Relaxed structures: amorphous SiO2/HfO2 with an oxide layer of 75% Ge and 25% Ga

Each slab has the added oxide between SiO2 below and HfO2 above. Learned potentials melted, quenched and relaxed it. DFT then relaxed only its middle, for up to 12 steps.

A slab (Ga2Ge6Hf24O111Si24), relaxed in r2SCAN:
167
Lattice="10.5 0 0 0 10.5 0 0 0 29" pbc="T T F"
O 0.84 8.941 5.202
O 9.098 7.178 5.444
O 5.346 7.885 5.521
O 3.725 9.862 5.465
O 8.989 4.465 5.707
O 6.382 10.398 5.656
O 1.665 0.791 5.769
O 8.192 1.866 5.862
O 2.261 3.598 5.933
O 4.191 5.452 5.898
O 6.791 5.821 5.922
Si 2.143 9.735 5.906
Si 9.937 8.491 5.981
Si 5.168 9.394 6.089
O 8.937 9.77 6.071
Si 8.383 5.905 6.191
Si 5.375 6.476 6.32
Si 7.77 0.373 6.37
Si 1.586 2.216 6.531
Si 9.028 3.075 6.559
O 0.037 2.566 6.737
Si 2.922 4.879 6.725
O 1.899 6.135 6.964
O 2.336 8.826 7.267
O 10.449 7.977 7.436
Si 1.474 7.513 7.744
O 5.347 9.317 7.718
O 8.534 5.994 7.816
O 2.355 1.893 7.918
O 5.153 6.781 7.917
O 7.542 0.557 7.965
O 8.458 3.424 8.057
O 3.437 4.273 8.156
Si 5.214 8.133 8.832
Si 8.52 4.809 8.927
Si 2.932 2.97 8.971
O 4.235 2.09 9.334
O 1.523 7.398 9.355
Si 7.66 0.71 9.539
O 3.933 8.564 9.691
O 7.191 4.612 9.919
O 9.72 5.002 10.003
O 6.38 7.897 9.979
O 8.914 10.346 10.014
O 6.175 0.329 10.084
O 7.953 2.161 10.181
O 1.954 3.237 10.193
Si 4.952 1.3 10.517
Si 7.049 3.296 10.871
Si 1.187 7.765 10.907
O 0.57 1.106 11.055
O 0.037 8.882 11.134
O 3.907 0.266 11.217
O 5.582 2.657 11.227
Si 3.787 9.131 11.206
Si 9.978 10.397 11.235
Si 1.282 2.505 11.483
Si 10.247 5.137 11.559
O 0.851 6.327 11.571
Si 6.396 7.997 11.625
O 2.407 8.488 11.698
O 0.294 3.672 12.028
O 4.946 8.507 12.127
O 7.455 9.079 12.149
O 7.59 3.526 12.389
O 6.672 6.589 12.368
O 2.472 2.187 12.525
O 9.252 0.254 12.649
O 9.176 5.619 12.658
O 6.655 1.006 12.98
Si 7.755 10.317 13.147
Ge 7.673 5.733 13.514
Ge 6.586 2.682 13.64
O 4.704 2.845 13.832
Si 3.272 1.953 13.908
O 3.588 0.38 14.14
O 6.441 4.606 14.203
O 3.424 5.912 14.636
Ga 4.623 4.623 14.728
O 7.779 9.831 14.675
O 2.377 2.69 15.028
O 8.155 6.485 15.05
O 7.501 2.27 15.078
O 0.598 6.291 15.425
Ge 3.772 9.945 15.643
O 9.929 3.815 15.743
O 2.371 8.893 15.672
Hf 2.425 6.933 15.989
Ga 1.03 3.106 16.067
Ge 9.55 6.731 16.088
O 4.916 8.7 16.128
Ge 8.573 2.842 16.318
O 4.74 3.899 16.344
O 9.741 8.496 16.464
Hf 8.251 9.987 16.538
O 9.518 1.301 16.595
O 4.155 0.841 16.655
O 3.872 6.337 17.498
O 7.746 3.653 17.605
O 6.988 0.709 17.679
O 7.239 8.662 17.684
O 1.421 2.617 17.787
O 9.267 6.392 17.854
O 1.419 6.828 17.863
Hf 5.255 7.919 17.948
Hf 5.312 4.559 17.999
O 6.43 6.236 17.978
Ge 5.164 0.979 18.112
O 1.42 9.809 18.263
Hf 0.154 1.052 18.435
Hf 10.487 8.2 18.544
O 9.302 10.028 18.548
O 5.575 2.635 18.601
O 5.027 9.822 18.812
O 3.647 1.214 19.287
O 9.369 2.179 19.327
O 3.753 4.492 19.321
Hf 2.549 6.275 19.429
Hf 7.822 6.404 19.435
Hf 7.508 2.681 19.489
O 3.753 7.931 19.469
Hf 7.499 9.642 19.516
Hf 2.478 2.928 19.614
Hf 2.902 9.806 19.638
O 8.998 7.992 19.89
O 6.852 4.582 19.971
O 6.466 7.899 20.005
O 1.306 1.13 20.107
O 1.339 4.575 20.055
O 1.296 7.976 20.114
O 6.725 0.929 20.163
O 2.515 2.768 21.706
O 7.763 2.779 21.697
O 2.517 6.274 21.704
O 7.766 6.265 21.697
O 2.513 9.77 21.705
O 7.761 9.767 21.696
O 5.237 2.772 21.892
O 10.489 2.772 21.891
O 5.24 6.27 21.89
O 10.492 6.273 21.896
O 5.235 9.772 21.892
O 10.487 9.772 21.891
Hf 1.106 1.021 22.187
Hf 6.353 1.022 22.18
Hf 1.109 4.521 22.188
Hf 6.36 4.521 22.183
Hf 1.108 8.023 22.189
Hf 6.355 8.021 22.179
Hf 3.774 2.769 23.287
Hf 9.021 2.771 23.281
Hf 3.777 6.269 23.285
Hf 9.021 6.269 23.283
Hf 3.771 9.77 23.288
Hf 9.019 9.77 23.28
O 7.729 1.022 23.645
O 7.731 8.018 23.649
O 2.48 1.02 23.659
O 4.923 1.021 23.712
O 10.17 1.021 23.709
O 2.485 4.523 23.657
O 4.927 4.52 23.71
O 7.732 4.523 23.658
O 10.174 4.519 23.711
O 2.483 8.023 23.661
O 4.925 8.02 23.709
O 10.171 8.022 23.713

A slab (Ga2Ge6Hf24O111Si24), relaxed in r2SCAN:
167
Lattice="10.5 0 0 0 10.5 0 0 0 29" pbc="T T F"
O 9.739 0.756 5.196
O 1.187 9.284 5.326
O 9.006 8.667 5.524
O 8.738 3.546 5.623
O 8.251 6.157 5.608
Si 10.173 9.781 5.782
O 3.973 8.956 5.925
O 6.047 0.08 6.041
O 2.245 6.961 5.983
Si 9.345 2.083 6.107
O 5.645 2.652 6.133
O 3.972 4.904 6.132
O 6.487 8.022 6.194
Si 2.411 8.58 6.198
Si 8.047 7.609 6.321
Si 8.325 4.835 6.545
Si 5.438 9.182 6.601
O 3.032 2.526 6.651
Si 6.451 1.424 6.845
O 0.265 2.458 6.773
Si 4.377 3.445 6.764
Si 2.793 5.747 6.911
O 8.058 1.578 6.967
Si 1.647 2.975 7.405
O 1.712 4.614 7.383
O 6.914 4.845 7.391
O 10.213 9.863 7.403
O 9.506 5.06 7.657
O 2.159 9.079 7.734
O 8.411 7.379 7.93
O 3.34 6.514 8.224
O 5.422 9.258 8.244
O 4.755 3.789 8.325
O 0.404 7.352 8.327
Si 0.667 8.96 8.347
O 5.941 1.275 8.378
Si 9.608 6.411 8.556
O 1.731 2.239 8.834
Si 6.05 4.673 8.772
Si 6.038 0 9.312
O 7.046 3.542 9.526
O 5.63 6.051 9.463
O 9.53 2.386 9.698
Si 4.062 6.517 9.664
O 0.596 9.239 9.905
O 7.45 0.669 10.022
Si 0.611 2.24 10.147
O 9.421 6.336 10.136
O 3.828 8.036 10.059
Si 7.932 2.279 10.163
O 5.031 10.346 10.548
O 3.543 5.579 10.891
O 0.739 0.913 11.045
Si 4.101 9.162 11.149
O 0.974 3.331 11.312
O 7.711 8.117 11.342
Si 1.099 9.882 11.279
Si 8.598 6.733 11.474
O 7.665 5.455 11.64
O 2.673 9.741 11.577
O 7.822 2.716 11.742
O 5.529 4.12 11.921
Si 4.14 4.864 12.237
Si 7.121 4.089 12.261
O 4.93 8.421 12.315
O 0.355 9.151 12.509
O 3.087 3.777 12.74
O 9.646 6.877 12.701
Ge 6.638 8.594 12.675
Si 1.575 3.255 12.838
O 6.747 10.3 13.109
O 4.344 5.903 13.491
Si 0.06 7.925 13.51
O 1.645 1.813 13.578
O 0.681 4.232 13.783
O 7.422 4.266 13.843
O 3.939 0.141 13.885
O 7.061 7.435 13.868
O 1.357 6.94 13.961
Ge 5.598 0.572 14.2
O 5.534 2.308 14.175
Ga 3.154 6.784 14.634
Ge 2.523 0.79 14.703
Ga 5.958 6.439 14.869
O 9.91 8.332 14.938
O 1.485 9.886 14.88
Ge 6.549 3.412 15.094
Ge 0.773 5.396 15.053
O 4.509 7.832 15.183
O 5.705 4.799 15.771
O 6.087 10.483 15.781
O 9.829 5.481 15.937
O 2.344 5.616 15.866
Ge 0.121 9.599 15.954
O 9.387 0.267 16.127
O 7.502 2.497 16.154
O 2.836 1.242 16.335
O 6.591 7.008 16.591
Hf 5.54 8.759 16.721
Hf 7.81 0.809 17.145
O 0.91 9.285 17.516
O 7.276 9.41 17.727
O 4.152 6.913 17.786
O 0.91 4.202 17.89
O 4.209 4.348 17.948
Hf 5.87 5.594 17.937
O 4.145 9.544 17.894
O 7.735 4.666 17.989
Hf 9.694 5.413 17.995
O 0.792 6.719 17.971
Hf 2.34 0.347 18.113
Hf 2.521 5.643 18.242
O 0.664 1.328 18.371
O 8.585 1.632 18.719
O 6.002 2.096 18.766
O 9.138 7.042 19.088
O 6.114 7.126 19.263
O 2.874 1.806 19.365
Hf 0.927 2.92 19.415
Hf 4.419 3.046 19.443
Hf 7.651 3.177 19.424
Hf 0.637 8.209 19.374
Hf 4.222 8.228 19.484
Hf 7.695 8.48 19.49
O 2.498 7.051 19.727
O 9.594 4.118 19.792
O 2.347 9.56 19.818
O 2.504 4.319 19.916
O 5.961 4.429 19.94
O 9.516 9.431 19.929
O 5.922 9.493 20.03
O 0.714 3.111 21.567
O 4.239 3.111 21.569
O 7.726 3.109 21.572
O 0.728 8.361 21.565
O 4.248 8.363 21.562
O 7.738 8.36 21.567
O 0.729 0.389 21.758
O 4.234 0.39 21.756
O 7.732 0.39 21.765
O 0.731 5.636 21.765
O 4.236 5.638 21.765
O 7.732 5.639 21.771
Hf 2.481 4.53 22.049
Hf 2.483 9.78 22.042
Hf 5.985 9.776 22.046
Hf 9.48 9.775 22.048
Hf 5.984 4.525 22.058
Hf 9.478 4.524 22.055
Hf 0.726 1.862 23.15
Hf 4.239 7.116 23.15
Hf 4.23 1.861 23.15
Hf 7.728 1.862 23.157
Hf 0.734 7.114 23.151
Hf 7.737 7.116 23.157
O 2.473 3.16 23.517
O 5.978 3.158 23.535
O 9.472 3.159 23.533
O 2.489 8.414 23.514
O 5.989 8.412 23.525
O 9.485 8.411 23.528
O 2.479 0.721 23.568
O 5.976 0.716 23.573
O 9.481 0.716 23.575
O 2.485 5.974 23.574
O 5.984 5.97 23.582
O 9.487 5.968 23.579

A slab (Ga2Ge6Hf24O111Si24), relaxed in r2SCAN:
167
Lattice="10.5 0 0 0 10.5 0 0 0 29" pbc="T T F"
O 8.508 2.124 5.411
O 8 7.351 5.421
O 0.157 7.94 5.378
O 2.84 7.321 5.461
O 0.565 1.267 5.565
O 5.884 2.443 5.65
O 5.411 6.386 5.626
O 2.162 9.77 5.575
O 3.276 1.653 5.781
O 7.429 4.682 5.779
O 9.048 9.944 5.776
Si 9.534 1 6.043
Si 1.643 8.293 5.958
Si 9.2 8.319 6.027
Si 7.337 3.072 6.084
Si 6.974 6.236 6.097
Si 1.981 0.748 6.19
Si 3.934 6.487 6.32
O 3.195 5.057 6.545
Si 4.66 1.943 6.6
O 4.979 0.571 7.416
O 9.583 1.3 7.647
O 9.196 7.953 7.63
O 1.437 8.235 7.555
O 7.467 2.858 7.692
O 4.41 3.12 7.689
O 7.012 6.582 7.698
O 1.915 0.639 7.836
Si 3.121 4.091 7.833
O 4.149 7.168 7.762
O 1.792 3.168 7.965
O 7.395 0.229 8.262
Si 8.22 1.629 8.45
Si 5.835 0.018 8.669
Si 8.152 7.243 8.659
Si 1.863 1.843 8.927
O 5.477 8.974 8.906
Si 1.567 7.916 9.115
Si 4.549 7.706 9.175
O 3.468 4.808 9.307
O 8.818 5.959 9.381
O 0.854 6.502 9.471
O 3.044 7.787 9.731
O 0.502 1.634 9.822
O 7.936 8.329 9.871
O 8.463 1.945 9.983
O 1.056 9.189 9.994
O 5.655 0.732 10.12
O 2.919 2.048 10.143
O 5.266 6.601 10.09
Si 10.081 6.097 10.377
Si 4.282 5.385 10.622
O 3.511 9.948 10.662
Si 9.742 1.312 10.774
O 9.442 10.235 11.053
O 10.196 4.696 11.156
Si 8.868 8.715 11.166
Si 2.047 9.564 11.248
Si 4.815 0.1 11.359
O 5.307 4.389 11.426
O 9.837 7.386 11.371
O 3.286 5.997 11.737
Si 2.702 1.744 11.758
O 1.649 0.486 11.963
O 9.694 2.244 12.112
O 5.549 9.389 12.106
O 4.189 1.287 12.293
Si 9.453 3.827 12.323
O 2.064 8.361 12.277
O 2.133 3.021 12.545
O 7.971 4.433 12.542
O 8.141 8.684 12.601
Ge 6.264 4.871 12.835
Si 2.536 6.916 12.845
O 6.234 6.636 12.896
Ge 6.522 8.333 13.089
O 1.241 6.096 13.287
O 10.255 4.17 13.726
O 3.555 7.304 14.039
Ge 1.46 3.527 14.083
O 5.75 4.078 14.275
Hf 10.012 6.337 14.351
O 0.28 8.087 14.695
O 6.389 8.999 14.671
O 2.765 4.469 14.847
O 1.051 2.357 15.247
O 8.29 6.45 15.372
O 9.021 10.014 15.536
Ge 3.97 7.7 15.675
O 5.211 6.486 15.948
Hf 4.695 3.736 15.976
O 0.322 5.622 16.017
Ge 10.495 9.181 15.984
O 4.099 9.381 15.986
Ge 7.351 9.703 15.958
O 1.234 10.374 16.172
Ga 2.111 5.39 16.417
O 6.964 0.79 16.505
O 4.678 1.952 16.69
O 2.719 7.092 16.822
Hf 6.961 6.32 16.891
Hf 0.429 1.627 17.054
O 6.975 8.461 17.185
Hf 3.318 0.195 17.299
O 3.213 4.226 17.28
O 9.527 2.995 17.39
O 6.059 4.35 17.396
O 9.97 8.192 17.408
Ga 10.229 6.371 17.655
O 2.16 1.874 17.964
O 8.689 5.579 18.211
O 10.073 0.332 18.307
Hf 6.374 1.424 18.258
O 2.477 9.292 18.292
O 1.237 5.631 18.448
O 4.955 0.031 18.539
O 6.107 6.617 18.722
Hf 2.456 7.494 19.022
Hf 2.461 3.767 19.138
Hf 9.233 3.814 19.091
O 7.448 10.483 19.082
Hf 6.055 8.802 19.16
Hf 9.423 9.296 19.254
Hf 5.441 4.848 19.378
O 3.644 5.553 19.438
O 7.473 2.929 19.525
O 4.309 3.007 19.617
O 0.578 3.133 19.694
O 0.561 8.017 19.728
O 4.237 8.084 19.757
O 7.842 8.089 19.779
O 2.405 4.126 21.344
O 5.902 4.133 21.342
O 9.404 4.127 21.339
O 2.406 9.374 21.343
O 5.903 9.382 21.34
O 9.4 9.377 21.34
O 2.403 1.597 21.536
O 5.902 1.605 21.534
O 9.404 1.6 21.536
O 2.403 6.847 21.537
O 9.403 6.849 21.531
O 5.903 6.854 21.541
Hf 0.654 2.714 21.825
Hf 4.152 2.717 21.825
Hf 7.654 2.718 21.823
Hf 0.654 7.963 21.823
Hf 4.152 7.966 21.827
Hf 7.654 7.968 21.823
Hf 2.402 0.128 22.927
Hf 5.902 0.131 22.924
Hf 9.402 0.129 22.925
Hf 2.402 5.377 22.929
Hf 5.902 5.381 22.928
Hf 9.402 5.38 22.923
O 7.652 1.278 23.349
O 0.653 4.084 23.297
O 4.154 4.085 23.3
O 7.653 4.086 23.297
O 0.651 9.333 23.294
O 4.154 9.335 23.3
O 7.653 9.336 23.298
O 0.653 1.275 23.355
O 4.152 1.277 23.351
O 0.65 6.526 23.352
O 4.151 6.527 23.355
O 7.656 6.528 23.35

A slab (Ga2Ge6Hf24O111Si24), relaxed in r2SCAN:
167
Lattice="10.5 0 0 0 10.5 0 0 0 29" pbc="T T F"
O 2.934 7.616 5.045
O 2.021 5.082 5.198
O 2.283 10.496 5.413
O 10.009 3.853 5.564
O 4.697 5.555 5.603
Si 3.159 6.142 5.729
O 1.854 2.555 5.818
O 7.084 4.106 5.819
Si 2.674 8.983 5.927
Si 1.091 3.98 5.997
O 6.705 0.15 6.177
Si 2.622 1.268 6.397
O 4.266 1.364 6.384
Si 8.585 3.684 6.41
O 9.384 10.019 6.373
Si 6.032 5.204 6.493
O 4.204 9.258 6.504
O 6.965 6.523 6.746
Si 5.177 0.056 6.784
O 8.49 2.088 6.754
O 1.292 8.655 6.758
Si 8.154 0.487 6.905
O 9.471 7.399 6.977
Si 10.236 8.835 7.169
O 2.877 6.383 7.316
O 1.141 4.42 7.563
O 8.774 4.814 7.59
Si 8.352 6.4 7.609
O 2.164 1.002 7.956
O 5.543 4.683 7.967
O 5.476 10.496 8.347
Si 2.068 5.465 8.379
O 8.065 0.122 8.483
O 10.206 9.215 8.75
O 8.017 6.922 9.096
O 3.2 4.643 9.185
Si 4.781 4.851 9.374
O 1.043 6.151 9.411
Si 2.386 1.079 9.588
Si 9.164 10.157 9.584
Si 5.379 0.549 9.832
O 3.952 1.322 9.91
O 5.061 6.281 10.091
O 9.708 1.073 10.203
O 1.498 2.287 10.205
O 6.532 1.579 10.323
O 10.079 3.982 10.259
O 5.315 3.792 10.418
O 1.961 10.261 10.455
Si 8.357 7.429 10.591
Si 10.469 2.443 10.723
Si 0.242 5.451 10.653
O 8.582 9.059 10.66
O 5.553 9.765 10.801
O 9.612 6.537 11.089
Si 6.184 2.816 11.317
Si 5.533 6.597 11.596
O 7.087 7.081 11.561
O 1.329 5.204 11.826
O 7.477 3.538 11.946
Si 2.084 10.044 12.083
O 4.614 7.778 12.204
Si 4.969 9.344 12.232
O 10.19 2.497 12.341
O 5.262 2.248 12.534
O 1.462 8.638 12.5
O 3.66 10.204 12.493
O 5.235 5.41 12.692
O 1.388 0.759 12.886
Hf 8.757 3.474 13.434
Si 1.08 5.016 13.433
O 6.125 9.487 13.417
O 9.958 4.989 13.559
O 1.702 3.558 13.941
Ge 0.945 1.974 14.016
Ge 5.604 2.295 14.229
Ga 1.727 8 14.184
O 1.756 6.197 14.271
Ge 5.367 5.531 14.434
O 7.32 1.937 14.455
O 6.828 6.654 14.496
Ge 6.675 8.374 14.616
O 9.86 2.201 14.81
O 3.216 8.82 14.83
O 4.609 1.132 14.993
O 5.364 3.881 14.968
O 8.145 4.166 15.371
O 0.521 8.91 15.356
O 8.108 9.045 15.432
O 1.683 1.111 15.478
O 4.485 6.316 15.705
Ga 8.399 2.341 15.99
Hf 3.971 10.08 15.988
O 9.62 6.57 16.088
Ge 9.642 8.279 16.079
O 5.735 8.787 16.114
Hf 8.526 5.241 16.984
O 8.242 0.969 17.206
Ge 1.344 1.097 17.165
Hf 4.898 7.134 17.44
O 5.531 0.484 17.461
Hf 7.136 9.783 17.457
O 2.99 0.533 17.586
O 8.695 3.342 17.735
O 6.887 6.106 17.666
O 3.547 8.612 17.68
O 9.038 8.756 17.729
O 3.591 3.273 17.787
O 0.858 2.512 18.02
O 0.729 10.254 18.165
O 1.734 5.425 18.387
Hf 4.413 1.631 18.628
Si 3.158 4.603 18.594
O 4.324 5.693 18.583
O 9.263 6.079 18.942
O 6.263 8.31 18.851
Hf 8.079 2.03 19.116
O 6.105 2.53 19.27
Hf 2.629 9.374 19.34
O 7.707 10.406 19.391
Hf 9.819 9.55 19.459
Hf 7.431 6.745 19.585
O 0.843 8.189 19.605
Hf 0.643 6.142 19.838
Hf 1.038 2.629 19.997
O 4.685 0.149 20.084
O 2.477 1.1 20.061
O 9.857 1.158 20.146
O 2.876 3.979 20.083
O 3.522 7.877 20.2
O 8.122 3.618 20.426
O 8.478 8.225 20.391
O 0.099 4.329 20.529
Hf 6.275 9.611 21.022
O 5.316 4.924 21.204
Hf 6.28 3.173 21.271
O 7.18 1.288 21.467
O 7.794 6.094 21.476
O 5.776 7.679 21.707
O 2.249 9.487 21.705
O 1.884 2.843 21.831
O 2.103 6.103 21.845
O 10.26 9.462 21.829
Hf 3.46 0.851 21.967
Hf 9.066 0.708 22.12
O 4.508 2.669 22.12
Hf 3.403 4.464 22.145
Hf 9.099 4.531 22.085
O 10.145 6.321 22.083
Hf 3.691 7.888 22.154
O 9.755 2.627 22.324
O 4.687 9.811 22.392
Hf 8.762 7.83 22.49
O 7.759 9.624 22.488
O 7.19 4.043 22.865
Hf 6.316 5.907 22.944
O 4.321 6.054 23.205
Hf 1.067 9.56 23.418
Hf 0.891 2.675 23.525
Hf 1.006 6.213 23.544
O 2.279 0.892 23.63
O 10.275 0.71 23.812
O 2.36 7.939 23.784
O 2.272 4.318 23.853
O 10.296 4.501 23.865
O 7.592 7.034 23.895
O 10.333 7.971 23.969

A slab (Ga2Ge6Hf24O111Si24), relaxed in r2SCAN:
167
Lattice="10.5 0 0 0 10.5 0 0 0 29" pbc="T T F"
O 0.076 7.246 5.173
O 2.615 6.814 5.349
O 7.717 6.801 5.702
O 5.443 2.107 5.84
O 3.907 4.44 5.753
O 1.752 9.341 5.815
O 6.523 4.466 5.89
Si 1.427 7.761 5.924
O 3.986 0.092 5.999
O 5.176 6.732 5.991
Si 9.23 7.217 6.102
Si 3.738 6.014 6.181
O 6.92 10.473 6.185
Si 5.208 3.607 6.316
O 9.103 8.836 6.288
Si 5.449 0.635 6.519
Si 6.545 5.991 6.458
Si 2.524 10.424 6.746
O 1.488 1.186 6.972
Si 8.323 10.082 6.956
O 9.539 5.99 7.146
O 9.348 0.839 7.158
O 10.342 3.313 7.186
O 1.266 7.563 7.541
Si 0.108 1.765 7.667
O 3.376 6.123 7.766
O 5.057 3.62 7.933
Si 10.142 4.735 7.967
O 5.37 0.556 8.138
O 6.45 5.825 8.109
O 2.964 9.984 8.265
O 7.96 9.428 8.382
Si 2.001 6.512 8.537
O 1.083 5.178 8.577
Si 5.653 4.68 8.996
Si 4.172 0.146 9.144
O 0.319 1.568 9.291
O 9.248 4.493 9.296
O 3.52 1.563 9.56
O 6.522 3.686 9.971
O 2.207 7.265 9.958
Si 7.762 9.448 9.999
O 4.729 5.534 10.085
O 4.799 9.555 10.119
O 1.516 9.879 10.356
O 7.162 0.389 10.51
O 9.306 9.116 10.456
Si 0.862 0.829 10.639
Si 9.481 4.955 10.816
O 6.877 8.318 10.858
Si 3.404 2.153 11.047
O 9.397 6.572 10.955
Si 2.056 8.498 11.038
O 3.355 3.733 11.16
O 1.942 1.671 11.533
O 0.373 4.374 11.461
Si 6.866 3.657 11.563
Si 4.284 4.99 11.573
Si 9.768 8.038 11.558
Si 5.051 8.816 11.619
O 10.157 0.737 11.716
O 4.734 1.561 11.718
O 8.274 4.401 11.714
Si 6.221 0.869 11.777
O 3.373 8.747 11.914
O 0.801 8.1 12.02
O 7.05 2.196 12.257
O 5.663 4.48 12.286
Ga 7.165 7.302 12.401
O 5.314 7.401 12.415
O 5.793 10.001 12.552
O 3.314 5.725 12.699
O 8.782 8.266 12.865
Si 9.809 1.124 13.224
Ge 0.355 4.065 13.18
O 9.665 2.75 13.406
O 8.437 0.286 13.579
O 7.556 6.036 13.669
O 10.458 5.602 13.891
O 1.445 3.411 14.389
Ge 3.624 5.611 14.423
O 0.285 0.765 14.491
O 4.053 3.863 14.515
Ge 8.626 9.286 14.556
O 7.205 8.436 15.017
O 4.919 6.534 15.075
O 10.046 8.465 15.264
O 6.017 1.852 15.364
Hf 6.886 6.51 15.383
Hf 0.172 6.622 15.519
Hf 0.269 2.391 15.64
O 2.282 5.853 15.599
Ge 5.13 3.335 15.723
O 8.861 2.84 15.85
O 8.47 0.071 16.041
Ge 7.63 1.649 15.993
O 6.33 4.527 16.175
O 9.076 5.85 16.401
O 4.191 3.482 17.276
O 0.649 3.822 17.255
O 0.309 1.211 17.481
O 0.836 6.479 17.587
O 6.858 6.798 17.567
Hf 2.302 5.042 17.666
O 4.526 0.691 17.791
O 7.542 1.553 17.794
O 4.015 6.162 17.852
Hf 9.198 0.011 18
Ga 9.376 4.988 18.049
Hf 5.763 5.02 18.145
O 7.354 9.544 18.275
O 7.648 4.398 18.383
Ge 5.788 10.299 18.562
O 9.612 8.76 18.789
O 2.436 3.521 19.072
O 2.266 8.65 19.085
Hf 4.021 2.177 19.172
Hf 0.743 2.343 19.161
Hf 7.473 7.643 19.187
Hf 3.824 7.513 19.348
Hf 0.644 7.556 19.29
O 5.38 8.771 19.326
Hf 7.682 2.713 19.437
O 9.634 3.563 19.382
O 5.653 3.456 19.47
O 9.237 6.333 19.555
O 9.276 1.046 19.731
O 5.923 0.998 19.849
O 2.328 1.115 19.784
O 2.22 6.117 19.752
O 5.853 6.295 19.811
O 0.556 2.168 21.419
O 4.047 2.168 21.418
O 7.553 2.163 21.416
O 0.559 7.415 21.4
O 4.042 7.416 21.401
O 7.553 7.41 21.398
O 0.554 4.886 21.611
O 4.054 4.887 21.612
O 7.554 4.881 21.602
O 0.557 10.14 21.601
O 4.053 10.14 21.601
O 7.554 10.136 21.595
Hf 2.304 0.759 21.899
Hf 5.805 0.754 21.894
Hf 9.306 0.753 21.894
Hf 2.304 6.003 21.89
Hf 5.805 5.998 21.885
Hf 9.304 5.997 21.885
Hf 0.554 3.416 23.006
Hf 4.054 3.417 23.005
Hf 7.554 3.414 23.002
Hf 0.556 8.663 22.986
Hf 4.052 8.665 22.987
Hf 7.555 8.662 22.981
O 2.303 2.121 23.381
O 5.804 2.118 23.371
O 9.304 2.116 23.374
O 2.304 4.566 23.424
O 5.807 4.563 23.424
O 9.301 4.561 23.423
O 2.303 7.371 23.365
O 5.802 7.369 23.352
O 9.305 7.366 23.353
O 2.304 9.813 23.418
O 5.806 9.809 23.413
O 9.303 9.807 23.411
